Relaxed structures from a DFT study of the gas-phase oxidative addition IrCp + H2 → IrH2Cp

They can include metastable forms and fragments. Learned potentials proposed many of the starting structures.

A free molecule (5 C, 5 H and 1 Ir atoms, triplet), relaxed in ωB97X-D3(BJ):
11
pbc="F F F"
Ir 0.711 -0.174 -1.535
C 0.967 0.244 0.734
H 1.902 0.449 1.254
C 0.113 1.225 0.145
H 0.264 2.304 0.17
C -0.992 0.542 -0.472
H -1.86 1.01 -0.934
C -0.808 -0.884 -0.245
H -1.518 -1.67 -0.502
C 0.408 -1.051 0.512
H 0.813 -1.995 0.872

A free molecule (5 C, 5 H and 1 Ir atoms, singlet), relaxed in ωB97X-D3(BJ):
11
pbc="F F F"
Ir -0.739 -1.126 1.013
C 0.583 0.681 0.853
H 1.054 1.217 1.676
C 1.175 -0.379 0.091
H 2.172 -0.792 0.238
C 0.237 -0.786 -0.918
H 0.41 -1.538 -1.687
C -0.947 0.032 -0.784
H -1.81 0.026 -1.448
C -0.727 0.94 0.32
H -1.407 1.726 0.646

A free molecule (5 C, 7 H and 1 Ir atoms, singlet), relaxed in ωB97X-D3(BJ):
13
pbc="F F F"
Ir -0.308 1.201 -0.044
C -0.369 -0.666 1.219
H -0.826 -0.737 2.206
C -1.014 -0.89 -0.008
H -2.055 -1.173 -0.156
C -0.053 -0.578 -1.058
H -0.228 -0.677 -2.128
C 1.236 -0.327 -0.427
H 2.171 -0.117 -0.944
C 1.02 -0.319 0.961
H 1.765 -0.091 1.723
H -1.664 1.938 -0.491
H 0.324 2.436 -0.853
